Relaxed crystal structures

RbVTeO6 (Ima2), relaxed in r2SCAN+rVV10:
{"group": "Ima2", "cell": {"a": 7.07, "b": 9.79, "c": 7.213}, "sites": [["Rb", "4b", 0.25, 0.6201, 0], ["Te", "4a", 0, 0, 0.0165], ["V", "4b", 0.25, 0.2623, 0.2298], ["O", "4b", 0.25, 0.9183, 0.0163], ["O", "4b", 0.25, 0.3164, 0.0175], ["O", "8c", 0.0629, 0.1264, 0.2068], ["O", "8c", 0.0613, 0.1249, 0.8238]]}

Cs4RbVO4 (I41/a), relaxed in r2SCAN+rVV10:
{"group": "I4_1/a", "origin": 2, "cell": {"a": 10.961, "c": 16.008}, "sites": [["V", "4a", 0, 0.25, 0.125], ["Rb", "4b", 0, 0.25, 0.625], ["O", "16f", 0.1097, 0.3206, 0.1844], ["Cs", "16f", 0.9139, 0.9372, 0.1057]]}

RbCdVSe4 (I-4), relaxed in r2SCAN+rVV10:
{"group": "I-4", "cell": {"a": 8.256, "c": 6.024}, "sites": [["V", "2a", 0, 0, 0], ["Cd", "2b", 0, 0, 0.5], ["Rb", "2c", 0, 0.5, 0.25], ["Se", "8g", 0.2013, 0.1202, 0.2049]]}

RbVCl6 (R-3), relaxed in r2SCAN+rVV10:
{"group": "R-3", "cell": {"a": 9.075, "c": 8.383}, "sites": [["V", "3a", 0, 0, 0], ["Rb", "3b", 0, 0, 0.5], ["Cl", "18f", 0.1719, 0.2242, 0.1563]]}
